Relaxed structures: P6/mmm TiB2(0001) on I4/mmm Ba4As2O(001)

14 cells of TiB2(0001) on 4 of Ba4As2O(001), with [1-100] along [010]; the film is strained by −2.0% and −3.0% in the plane and +0.6% along its normal. The learned potential PET-MAD placed the film on the substrate, for up to three pairs of terminations. DFT then relaxed up to 6 Å on each side of the interface, with the rest of the substrate held and the rest of the film rigid, and the same atoms of each slab alone.

The interface (24 As, 112 B, 48 Ba, 12 O and 56 Ti atoms), relaxed in r2SCAN+rVV10:
252
Lattice="5.1361 0 0 0 20.5443 0 0 0 50.4" pbc="T T F"
Ba 0.001 0.014 6.855
Ba 0.001 5.15 6.855
Ba 0.001 10.286 6.855
Ba 0.001 15.422 6.855
As 2.565 2.566 7.587
As 2.565 7.702 7.587
As 2.565 12.838 7.587
As 2.565 17.974 7.587
O 0.003 0.004 9.419
O 0.003 5.14 9.419
O 0.003 10.276 9.419
O 0.003 15.412 9.419
Ba 2.565 0.003 9.831
Ba 5.133 2.574 9.834
Ba 2.565 5.139 9.831
Ba 5.133 7.71 9.834
Ba 2.565 10.275 9.831
Ba 5.133 12.846 9.834
Ba 2.565 15.411 9.831
Ba 5.133 17.982 9.834
As 2.568 2.568 12.324
As 2.568 7.704 12.324
As 2.568 12.84 12.324
As 2.568 17.976 12.324
Ba 0 0 13.003
Ba 0 5.136 13.003
Ba 0 10.272 13.003
Ba 0 15.408 13.003
Ba 2.568 2.568 15.584
Ba 2.568 7.704 15.584
Ba 2.568 12.84 15.584
Ba 2.568 17.976 15.584
As 0 0 16.263
As 0 5.136 16.263
As 0 10.272 16.263
As 0 15.408 16.263
Ba 2.568 0 18.604
Ba 0 2.568 18.604
O 2.568 2.568 18.604
Ba 2.568 5.136 18.604
Ba 0 7.704 18.604
O 2.568 7.704 18.604
Ba 2.568 10.272 18.604
Ba 0 12.84 18.604
O 2.568 12.84 18.604
Ba 2.568 15.408 18.604
Ba 0 17.976 18.604
O 2.568 17.976 18.604
As 0 0 20.945
As 0 5.136 20.945
As 0 10.272 20.945
As 0 15.408 20.945
Ba 2.568 2.568 21.624
Ba 2.568 7.704 21.624
Ba 2.568 12.84 21.624
Ba 2.568 17.976 21.624
Ba 0 0 24.206
Ba 0 5.136 24.206
Ba 0 10.272 24.206
Ba 0 15.408 24.206
As 2.568 2.568 24.884
As 2.568 7.704 24.884
As 2.568 12.84 24.884
As 2.568 17.976 24.884
O 0.004 10.273 26.823
Ba 2.522 20.542 26.887
Ba 5.132 7.684 27.003
Ba 5.133 12.861 27.004
Ba 2.573 4.981 27.075
O 0.006 5.121 27.055
Ba 2.588 10.274 27.132
O 0.008 15.424 27.059
Ba 2.574 15.566 27.071
O 5.05 -0.001 27.179
Ba 0.112 2.564 27.708
Ba 0.116 17.979 27.722
Ba 0.145 10.269 29.59
Ba 4.778 5.603 29.837
Ba 4.776 14.94 29.838
Ba 4.447 0.003 29.874
As 2.676 2.95 30.099
As 2.796 8.286 30.124
As 2.795 12.255 30.124
As 2.683 17.596 30.101
Ti 1.871 1.452 32.249
Ti 1.962 10.273 32.223
Ti 1.871 19.093 32.249
Ti 4.411 2.937 32.263
Ti 1.876 4.403 32.277
Ti 1.842 7.319 32.269
Ti 4.435 8.773 32.316
Ti 4.435 11.773 32.316
Ti 1.843 13.226 32.269
Ti 1.876 16.143 32.276
Ti 4.411 17.609 32.263
Ti 4.438 0.001 32.431
Ti 4.46 5.853 32.422
Ti 4.46 14.692 32.422
B 1.016 0.001 33.888
B 2.716 0.001 33.888
B 0.158 1.474 33.886
B 3.577 1.474 33.884
B 1.016 2.93 33.857
B 2.72 2.932 33.872
B 0.161 4.389 33.896
B 3.582 4.392 33.889
B 1.018 5.862 33.9
B 2.722 5.865 33.887
B 0.162 7.34 33.898
B 3.579 7.338 33.892
B 1.025 8.809 33.859
B 2.728 8.805 33.872
B 0.174 10.273 33.862
B 3.596 10.273 33.866
B 1.025 11.737 33.859
B 2.728 11.74 33.872
B 0.163 13.206 33.898
B 3.58 13.208 33.892
B 1.018 14.683 33.9
B 2.722 14.681 33.887
B 0.161 16.157 33.895
B 3.582 16.154 33.889
B 1.016 17.615 33.857
B 2.72 17.613 33.872
B 0.158 19.071 33.886
B 3.577 19.072 33.884
Ti 4.438 0.001 35.519
Ti 1.869 1.47 35.514
Ti 4.437 2.933 35.514
Ti 1.87 4.398 35.517
Ti 4.439 5.868 35.522
Ti 1.873 7.341 35.515
Ti 4.442 8.809 35.513
Ti 1.872 10.273 35.507
Ti 4.442 11.737 35.513
Ti 1.873 13.205 35.515
Ti 4.439 14.678 35.522
Ti 1.871 16.148 35.517
Ti 4.436 17.613 35.514
Ti 1.869 19.075 35.514
B 1.016 0.001 37.138
B 2.726 0 37.138
B 0.158 1.468 37.138
B 3.584 1.468 37.138
B 1.016 2.936 37.138
B 2.726 2.935 37.138
B 0.158 4.403 37.138
B 3.584 4.403 37.138
B 1.016 5.871 37.138
B 2.726 5.87 37.138
B 0.158 7.338 37.138
B 3.584 7.338 37.138
B 1.016 8.806 37.138
B 2.726 8.805 37.138
B 0.158 10.273 37.138
B 3.584 10.273 37.138
B 1.016 11.741 37.138
B 2.726 11.74 37.138
B 0.158 13.207 37.138
B 3.584 13.208 37.138
B 1.016 14.676 37.138
B 2.726 14.675 37.138
B 0.158 16.142 37.138
B 3.584 16.143 37.138
B 1.016 17.61 37.138
B 2.726 17.61 37.138
B 0.158 19.077 37.138
B 3.584 19.078 37.138
Ti 4.439 0.001 38.757
Ti 1.871 1.468 38.757
Ti 4.439 2.935 38.757
Ti 1.871 4.403 38.757
Ti 4.439 5.87 38.757
Ti 1.871 7.338 38.757
Ti 4.439 8.805 38.757
Ti 1.871 10.273 38.757
Ti 4.439 11.74 38.757
Ti 1.871 13.207 38.757
Ti 4.439 14.675 38.757
Ti 1.871 16.142 38.757
Ti 4.439 17.61 38.757
Ti 1.871 19.077 38.757
B 1.016 0 40.368
B 2.726 -0.001 40.367
B 0.158 1.467 40.367
B 3.584 1.467 40.368
B 1.016 2.935 40.368
B 2.726 2.934 40.367
B 0.158 4.402 40.367
B 3.584 4.402 40.368
B 1.016 5.87 40.368
B 2.726 5.869 40.367
B 0.158 7.337 40.367
B 3.584 7.337 40.368
B 1.016 8.805 40.368
B 2.726 8.804 40.367
B 0.158 10.272 40.367
B 3.584 10.272 40.368
B 1.016 11.739 40.368
B 2.726 11.739 40.367
B 0.158 13.207 40.367
B 3.584 13.207 40.368
B 1.016 14.674 40.368
B 2.726 14.674 40.367
B 0.158 16.142 40.367
B 3.584 16.142 40.368
B 1.016 17.609 40.368
B 2.726 17.609 40.367
B 0.158 19.076 40.367
B 3.584 19.077 40.368
Ti 1.869 1.465 42.011
Ti 4.437 2.933 42.011
Ti 1.869 4.4 42.011
Ti 4.437 5.868 42.011
Ti 1.869 7.335 42.011
Ti 4.437 8.803 42.011
Ti 1.869 10.27 42.011
Ti 4.437 11.737 42.011
Ti 1.869 13.205 42.011
Ti 4.437 14.672 42.011
Ti 1.869 16.14 42.011
Ti 4.437 17.607 42.011
Ti 1.869 19.075 42.011
Ti 4.437 20.542 42.011
B 1.014 -0.002 43.547
B 0.156 1.465 43.546
B 3.582 1.466 43.547
B 1.014 2.933 43.547
B 2.724 2.932 43.546
B 0.156 4.399 43.546
B 3.582 4.401 43.547
B 1.014 5.868 43.547
B 2.724 5.867 43.546
B 0.156 7.334 43.546
B 3.582 7.336 43.547
B 1.014 8.803 43.547
B 2.724 8.802 43.546
B 0.156 10.269 43.546
B 3.582 10.271 43.547
B 1.014 11.738 43.547
B 2.724 11.737 43.546
B 0.156 13.204 43.546
B 3.582 13.205 43.547
B 1.014 14.673 43.547
B 2.724 14.672 43.546
B 0.156 16.139 43.546
B 3.582 16.14 43.547
B 1.014 17.608 43.547
B 2.724 17.607 43.546
B 0.156 19.074 43.546
B 3.582 19.075 43.547
B 2.724 20.541 43.546

The strained slab of P6/mmm TiB2(0001) alone (112 B and 56 Ti atoms), relaxed in r2SCAN+rVV10:
168
Lattice="5.1361 0 0 0 20.5443 0 0 0 25.6" pbc="T T F"
Ti 4.436 0.002 7.193
Ti 1.868 1.469 7.193
Ti 4.436 2.937 7.193
Ti 1.868 4.404 7.193
Ti 4.436 5.872 7.193
Ti 1.868 7.339 7.193
Ti 4.436 8.807 7.193
Ti 1.868 10.274 7.193
Ti 4.436 11.741 7.193
Ti 1.868 13.209 7.193
Ti 4.436 14.676 7.193
Ti 1.868 16.144 7.193
Ti 4.436 17.611 7.193
Ti 1.868 19.079 7.193
B 1.014 0.002 8.755
B 2.723 0.002 8.755
B 0.155 1.469 8.755
B 3.581 1.469 8.755
B 1.014 2.937 8.755
B 2.723 2.937 8.755
B 0.155 4.404 8.755
B 3.581 4.404 8.755
B 1.014 5.872 8.755
B 2.723 5.872 8.755
B 0.155 7.339 8.755
B 3.582 7.339 8.755
B 1.013 8.806 8.755
B 2.723 8.806 8.755
B 0.155 10.274 8.755
B 3.582 10.274 8.755
B 1.013 11.741 8.755
B 2.723 11.741 8.755
B 0.155 13.209 8.755
B 3.581 13.209 8.755
B 1.014 14.676 8.755
B 2.723 14.676 8.755
B 0.155 16.144 8.755
B 3.581 16.144 8.755
B 1.014 17.611 8.755
B 2.723 17.611 8.755
B 0.155 19.079 8.755
B 3.581 19.079 8.755
Ti 4.436 0.002 10.387
Ti 1.868 1.469 10.387
Ti 4.436 2.937 10.387
Ti 1.868 4.404 10.387
Ti 4.436 5.872 10.387
Ti 1.868 7.339 10.387
Ti 4.436 8.806 10.387
Ti 1.868 10.274 10.387
Ti 4.436 11.741 10.387
Ti 1.868 13.209 10.387
Ti 4.436 14.676 10.387
Ti 1.868 16.144 10.387
Ti 4.436 17.611 10.387
Ti 1.868 19.079 10.387
B 1.014 0.002 12.012
B 2.723 0.001 12.012
B 0.155 1.469 12.012
B 3.582 1.47 12.012
B 1.014 2.937 12.012
B 2.723 2.936 12.012
B 0.155 4.404 12.012
B 3.582 4.404 12.012
B 1.014 5.872 12.012
B 2.723 5.871 12.012
B 0.155 7.339 12.012
B 3.582 7.339 12.012
B 1.014 8.807 12.012
B 2.723 8.806 12.012
B 0.155 10.274 12.012
B 3.582 10.274 12.012
B 1.014 11.742 12.012
B 2.723 11.741 12.012
B 0.155 13.209 12.012
B 3.582 13.209 12.012
B 1.014 14.677 12.012
B 2.723 14.676 12.012
B 0.155 16.143 12.012
B 3.582 16.144 12.012
B 1.014 17.612 12.012
B 2.723 17.611 12.012
B 0.155 19.078 12.012
B 3.582 19.079 12.012
Ti 4.436 0.002 13.631
Ti 1.868 1.469 13.631
Ti 4.436 2.937 13.631
Ti 1.868 4.404 13.631
Ti 4.436 5.871 13.631
Ti 1.868 7.339 13.631
Ti 4.436 8.806 13.631
Ti 1.868 10.274 13.631
Ti 4.436 11.741 13.631
Ti 1.868 13.209 13.631
Ti 4.436 14.676 13.631
Ti 1.868 16.143 13.631
Ti 4.436 17.611 13.631
Ti 1.868 19.078 13.631
B 1.013 0.001 15.242
B 2.723 0.001 15.241
B 0.155 1.468 15.241
B 3.581 1.468 15.242
B 1.013 2.936 15.242
B 2.723 2.936 15.241
B 0.155 4.403 15.241
B 3.581 4.403 15.242
B 1.013 5.871 15.242
B 2.723 5.87 15.241
B 0.155 7.338 15.241
B 3.581 7.338 15.242
B 1.013 8.806 15.242
B 2.723 8.805 15.241
B 0.155 10.273 15.241
B 3.581 10.273 15.242
B 1.013 11.741 15.242
B 2.723 11.74 15.241
B 0.155 13.208 15.241
B 3.581 13.208 15.242
B 1.013 14.675 15.242
B 2.723 14.675 15.241
B 0.155 16.143 15.241
B 3.581 16.143 15.242
B 1.013 17.61 15.242
B 2.723 17.61 15.241
B 0.155 19.078 15.241
B 3.581 19.078 15.242
Ti 4.434 -0.001 16.885
Ti 1.867 1.466 16.885
Ti 4.434 2.934 16.885
Ti 1.867 4.401 16.885
Ti 4.434 5.869 16.885
Ti 1.867 7.336 16.885
Ti 4.434 8.804 16.885
Ti 1.867 10.271 16.885
Ti 4.434 11.739 16.885
Ti 1.867 13.206 16.885
Ti 4.434 14.673 16.885
Ti 1.867 16.141 16.885
Ti 4.434 17.608 16.885
Ti 1.867 19.076 16.885
B 1.011 -0.001 18.421
B 2.722 -0.002 18.42
B 0.154 1.466 18.42
B 3.579 1.467 18.421
B 1.011 2.934 18.421
B 2.722 2.933 18.42
B 0.154 4.401 18.42
B 3.579 4.402 18.421
B 1.011 5.869 18.421
B 2.722 5.868 18.42
B 0.154 7.336 18.42
B 3.579 7.337 18.421
B 1.011 8.804 18.421
B 2.722 8.803 18.42
B 0.154 10.27 18.42
B 3.579 10.272 18.421
B 1.011 11.739 18.421
B 2.722 11.738 18.42
B 0.154 13.205 18.42
B 3.579 13.207 18.421
B 1.011 14.674 18.421
B 2.722 14.673 18.42
B 0.154 16.14 18.42
B 3.579 16.142 18.421
B 1.011 17.609 18.421
B 2.722 17.608 18.42
B 0.154 19.075 18.42
B 3.579 19.076 18.421

The interface (24 As, 112 B, 48 Ba, 12 O and 56 Ti atoms), relaxed in r2SCAN+rVV10:
252
Lattice="5.1361 0 0 0 20.5443 0 0 0 51.2" pbc="T T F"
Ba 0.001 0.014 6.859
Ba 0.001 5.15 6.859
Ba 0.001 10.286 6.859
Ba 0.001 15.422 6.859
As 2.565 2.566 7.591
As 2.565 7.702 7.591
As 2.565 12.838 7.591
As 2.565 17.974 7.591
O 0.003 0.004 9.423
O 0.003 5.14 9.423
O 0.003 10.276 9.423
O 0.003 15.412 9.423
Ba 2.565 0.003 9.834
Ba 5.133 2.574 9.838
Ba 2.565 5.139 9.834
Ba 5.133 7.71 9.838
Ba 2.565 10.275 9.834
Ba 5.133 12.846 9.838
Ba 2.565 15.411 9.834
Ba 5.133 17.982 9.838
As 2.568 2.568 12.328
As 2.568 7.704 12.328
As 2.568 12.84 12.328
As 2.568 17.976 12.328
Ba 0 0 13.007
Ba 0 5.136 13.007
Ba 0 10.272 13.007
Ba 0 15.408 13.007
Ba 2.568 2.568 15.588
Ba 2.568 7.704 15.588
Ba 2.568 12.84 15.588
Ba 2.568 17.976 15.588
As 0 0 16.267
As 0 5.136 16.267
As 0 10.272 16.267
As 0 15.408 16.267
Ba 2.568 0 18.608
Ba 0 2.568 18.608
O 2.568 2.568 18.608
Ba 2.568 5.136 18.608
Ba 0 7.704 18.608
O 2.568 7.704 18.608
Ba 2.568 10.272 18.608
Ba 0 12.84 18.608
O 2.568 12.84 18.608
Ba 2.568 15.408 18.608
Ba 0 17.976 18.608
O 2.568 17.976 18.608
As 0 0 20.949
As 0 5.136 20.949
As 0 10.272 20.949
As 0 15.408 20.949
Ba 2.568 2.568 21.628
Ba 2.568 7.704 21.628
Ba 2.568 12.84 21.628
Ba 2.568 17.976 21.628
Ba 0 0 24.209
Ba 0 5.136 24.209
Ba 0 10.272 24.209
Ba 0 15.408 24.209
As 2.568 2.568 24.888
As 2.568 7.704 24.888
As 2.568 12.84 24.888
As 2.568 17.976 24.888
O 0.002 5.14 26.835
O 0.003 10.289 26.843
O 0.002 15.483 26.971
O 0.002 20.486 26.968
Ba 0.002 7.713 27.09
Ba 2.57 0.189 27.185
Ba 0.002 2.653 27.248
Ba 2.57 15.235 27.159
Ba 2.571 5.19 27.254
Ba 2.571 10.242 27.257
Ba 0.002 12.776 27.269
Ba 5.132 17.986 27.31
As 2.575 7.72 29.388
As 2.574 2.686 29.469
As 2.572 12.783 29.482
Ba 0.01 5.542 30.489
Ba 0.012 9.91 30.496
Ba 0.01 0.543 30.58
Ba 0.015 14.981 30.579
As 2.581 18.052 30.867
B 1.72 18.061 32.886
B 3.457 18.062 32.882
B 1.735 3.394 33.042
B 3.443 3.394 33.042
B 1.732 6.314 33.042
B 3.445 6.314 33.044
B 0.874 7.79 32.999
B 4.303 7.789 32.999
B 1.732 9.264 33.044
B 3.445 9.264 33.045
B 1.734 12.186 33.039
B 3.444 12.186 33.04
B 0.873 16.566 33.035
B 4.304 16.566 33.036
B 0.873 19.557 33.041
B 4.305 19.556 33.042
B 1.731 0.466 33.063
B 3.446 0.465 33.065
B 0.873 1.92 33.075
B 4.304 1.92 33.076
B 0.882 4.854 33.123
B 4.295 4.854 33.124
B 0.88 10.723 33.118
B 4.297 10.723 33.12
B 0.873 13.659 33.081
B 4.304 13.659 33.081
B 1.732 15.113 33.063
B 3.446 15.113 33.064
Ti 0.021 18.061 34.535
Ti 0.02 0.451 34.62
Ti 2.588 1.92 34.603
Ti 0.021 3.386 34.606
Ti 2.589 4.859 34.627
Ti 0.02 6.328 34.603
Ti 2.588 7.789 34.575
Ti 0.021 9.251 34.605
Ti 2.589 10.72 34.622
Ti 0.021 12.193 34.605
Ti 2.589 13.66 34.604
Ti 0.02 15.129 34.619
Ti 2.589 16.601 34.58
Ti 2.589 19.523 34.581
B 1.735 0.448 36.244
B 3.442 0.448 36.244
B 1.734 3.386 36.25
B 3.443 3.386 36.25
B 1.734 6.325 36.246
B 3.443 6.325 36.246
B 0.875 7.79 36.246
B 4.302 7.79 36.246
B 1.734 9.255 36.245
B 3.443 9.255 36.245
B 1.734 12.193 36.249
B 3.443 12.193 36.249
B 1.735 15.132 36.243
B 3.442 15.132 36.244
B 0.875 16.599 36.239
B 4.303 16.599 36.239
B 1.733 18.062 36.222
B 3.444 18.062 36.222
B 0.875 19.526 36.239
B 4.303 19.526 36.239
B 0.876 1.917 36.253
B 4.301 1.917 36.253
B 0.875 4.856 36.254
B 4.302 4.856 36.254
B 0.875 10.723 36.253
B 4.302 10.723 36.253
B 0.876 13.663 36.254
B 4.301 13.662 36.254
Ti 0.021 0.453 37.868
Ti 2.589 1.92 37.868
Ti 0.021 3.388 37.868
Ti 2.589 4.855 37.868
Ti 0.021 6.322 37.868
Ti 2.589 7.79 37.868
Ti 0.021 9.257 37.868
Ti 2.589 10.725 37.868
Ti 0.021 12.192 37.868
Ti 2.589 13.66 37.868
Ti 0.021 15.127 37.868
Ti 2.589 16.595 37.868
Ti 0.021 18.062 37.868
Ti 2.589 19.529 37.868
B 1.734 0.453 39.488
B 3.444 0.453 39.488
B 0.876 1.92 39.488
B 4.302 1.921 39.488
B 1.734 3.388 39.488
B 3.444 3.387 39.488
B 0.876 4.855 39.488
B 4.302 4.856 39.488
B 1.734 6.323 39.488
B 3.444 6.322 39.488
B 0.876 7.79 39.488
B 4.302 7.79 39.488
B 1.734 9.258 39.488
B 3.444 9.257 39.488
B 0.876 10.725 39.488
B 4.302 10.725 39.488
B 1.734 12.193 39.488
B 3.444 12.192 39.488
B 0.876 13.659 39.488
B 4.302 13.66 39.488
B 1.734 15.128 39.488
B 3.444 15.127 39.488
B 0.876 16.594 39.488
B 4.302 16.595 39.488
B 1.734 18.063 39.488
B 3.444 18.062 39.488
B 0.876 19.529 39.488
B 4.302 19.53 39.488
Ti 0.02 0.452 41.102
Ti 2.588 1.92 41.102
Ti 0.02 3.387 41.102
Ti 2.588 4.855 41.102
Ti 0.02 6.322 41.102
Ti 2.588 7.79 41.102
Ti 0.02 9.257 41.102
Ti 2.588 10.725 41.102
Ti 0.02 12.192 41.102
Ti 2.588 13.659 41.102
Ti 0.02 15.127 41.102
Ti 2.588 16.594 41.102
Ti 0.02 18.062 41.102
Ti 2.588 19.529 41.102
B 1.732 0.452 42.717
B 3.441 0.452 42.718
B 0.873 1.919 42.718
B 4.3 1.919 42.717
B 1.732 3.387 42.717
B 3.441 3.387 42.718
B 0.873 4.854 42.718
B 4.3 4.854 42.717
B 1.732 6.321 42.717
B 3.441 6.321 42.718
B 0.873 7.789 42.718
B 4.3 7.789 42.717
B 1.732 9.256 42.717
B 3.441 9.256 42.718
B 0.873 10.724 42.718
B 4.3 10.724 42.717
B 1.732 12.191 42.717
B 3.441 12.191 42.718
B 0.873 13.659 42.718
B 4.3 13.659 42.717
B 1.732 15.126 42.717
B 3.441 15.126 42.718
B 0.873 16.593 42.718
B 4.3 16.593 42.717
B 1.732 18.061 42.717
B 3.441 18.061 42.718
B 0.873 19.528 42.718
B 4.3 19.528 42.717
Ti 0.018 0.452 44.323
Ti 2.586 1.919 44.323
Ti 0.018 3.387 44.323
Ti 2.586 4.854 44.323
Ti 0.018 6.322 44.323
Ti 2.586 7.789 44.323
Ti 0.018 9.257 44.323
Ti 2.586 10.724 44.323
Ti 0.018 12.191 44.323
Ti 2.586 13.659 44.323
Ti 0.018 15.126 44.323
Ti 2.586 16.594 44.323
Ti 0.018 18.061 44.323
Ti 2.586 19.529 44.323

The strained slab of P6/mmm TiB2(0001) alone (112 B and 56 Ti atoms), relaxed in r2SCAN+rVV10:
168
Lattice="5.1361 0 0 0 20.5443 0 0 0 25.6" pbc="T T F"
B 1.734 0.468 7.156
B 3.451 0.468 7.156
B 0.882 1.936 7.156
B 4.302 1.936 7.156
B 1.734 3.403 7.156
B 3.451 3.403 7.156
B 0.882 4.87 7.156
B 4.302 4.87 7.156
B 1.734 6.338 7.156
B 3.451 6.338 7.156
B 0.882 7.805 7.156
B 4.302 7.805 7.156
B 1.734 9.273 7.156
B 3.451 9.273 7.156
B 0.882 10.74 7.156
B 4.302 10.74 7.156
B 1.734 12.208 7.156
B 3.451 12.208 7.156
B 0.882 13.675 7.156
B 4.302 13.675 7.156
B 1.734 15.143 7.156
B 3.451 15.143 7.156
B 0.882 16.61 7.156
B 4.302 16.61 7.156
B 1.734 18.078 7.156
B 3.451 18.078 7.156
B 0.882 19.545 7.156
B 4.302 19.545 7.156
Ti 0.025 0.468 8.679
Ti 2.592 1.936 8.679
Ti 0.025 3.403 8.679
Ti 2.592 4.87 8.679
Ti 0.025 6.338 8.679
Ti 2.592 7.805 8.679
Ti 0.025 9.273 8.679
Ti 2.592 10.74 8.679
Ti 0.025 12.208 8.679
Ti 2.592 13.675 8.679
Ti 0.025 15.143 8.679
Ti 2.592 16.61 8.679
Ti 0.025 18.078 8.679
Ti 2.592 19.545 8.679
B 1.738 0.468 10.339
B 3.447 0.468 10.339
B 0.879 1.936 10.339
B 4.306 1.936 10.339
B 1.738 3.403 10.339
B 3.447 3.403 10.339
B 0.879 4.87 10.339
B 4.306 4.87 10.339
B 1.738 6.338 10.339
B 3.447 6.338 10.339
B 0.879 7.805 10.339
B 4.306 7.805 10.339
B 1.738 9.273 10.339
B 3.447 9.273 10.339
B 0.879 10.74 10.339
B 4.306 10.74 10.339
B 1.738 12.208 10.339
B 3.447 12.208 10.339
B 0.879 13.675 10.339
B 4.306 13.675 10.339
B 1.738 15.143 10.339
B 3.447 15.143 10.339
B 0.879 16.61 10.339
B 4.306 16.61 10.339
B 1.738 18.078 10.339
B 3.447 18.078 10.339
B 0.879 19.545 10.339
B 4.306 19.545 10.339
Ti 0.025 0.468 11.968
Ti 2.593 1.936 11.968
Ti 0.025 3.403 11.968
Ti 2.593 4.871 11.968
Ti 0.025 6.338 11.968
Ti 2.593 7.806 11.968
Ti 0.025 9.273 11.968
Ti 2.593 10.741 11.968
Ti 0.025 12.208 11.968
Ti 2.593 13.675 11.968
Ti 0.025 15.143 11.968
Ti 2.593 16.61 11.968
Ti 0.025 18.078 11.968
Ti 2.593 19.545 11.968
B 1.738 0.469 13.587
B 3.447 0.468 13.587
B 0.879 1.936 13.587
B 4.306 1.936 13.587
B 1.738 3.404 13.587
B 3.447 3.403 13.587
B 0.879 4.87 13.587
B 4.306 4.871 13.587
B 1.738 6.339 13.587
B 3.447 6.338 13.587
B 0.879 7.805 13.587
B 4.306 7.806 13.587
B 1.738 9.274 13.587
B 3.447 9.273 13.587
B 0.879 10.74 13.587
B 4.306 10.741 13.587
B 1.738 12.209 13.587
B 3.447 12.208 13.587
B 0.879 13.675 13.587
B 4.306 13.676 13.587
B 1.738 15.143 13.587
B 3.447 15.143 13.587
B 0.879 16.61 13.587
B 4.306 16.611 13.587
B 1.738 18.078 13.587
B 3.447 18.078 13.587
B 0.879 19.545 13.587
B 4.306 19.546 13.587
Ti 0.024 0.468 15.201
Ti 2.592 1.936 15.201
Ti 0.024 3.403 15.201
Ti 2.592 4.87 15.201
Ti 0.024 6.338 15.201
Ti 2.592 7.805 15.201
Ti 0.024 9.273 15.201
Ti 2.592 10.74 15.201
Ti 0.024 12.208 15.201
Ti 2.592 13.675 15.201
Ti 0.024 15.143 15.201
Ti 2.592 16.61 15.201
Ti 0.024 18.077 15.201
Ti 2.592 19.545 15.201
B 1.736 0.467 16.816
B 3.445 0.467 16.817
B 0.876 1.935 16.817
B 4.303 1.935 16.816
B 1.736 3.402 16.816
B 3.445 3.402 16.817
B 0.876 4.87 16.817
B 4.303 4.87 16.816
B 1.736 6.337 16.816
B 3.445 6.337 16.817
B 0.876 7.805 16.817
B 4.303 7.805 16.816
B 1.736 9.272 16.816
B 3.445 9.272 16.817
B 0.876 10.739 16.817
B 4.303 10.739 16.816
B 1.736 12.207 16.816
B 3.445 12.207 16.817
B 0.876 13.674 16.817
B 4.303 13.674 16.816
B 1.736 15.142 16.816
B 3.445 15.142 16.817
B 0.876 16.609 16.817
B 4.303 16.609 16.816
B 1.736 18.077 16.816
B 3.445 18.077 16.817
B 0.876 19.544 16.817
B 4.303 19.544 16.816
Ti 0.022 0.468 18.422
Ti 2.59 1.935 18.422
Ti 0.022 3.402 18.422
Ti 2.59 4.87 18.422
Ti 0.022 6.337 18.422
Ti 2.59 7.805 18.422
Ti 0.022 9.272 18.422
Ti 2.59 10.74 18.422
Ti 0.022 12.207 18.422
Ti 2.59 13.675 18.422
Ti 0.022 15.142 18.422
Ti 2.59 16.61 18.422
Ti 0.022 18.077 18.422
Ti 2.59 19.544 18.422
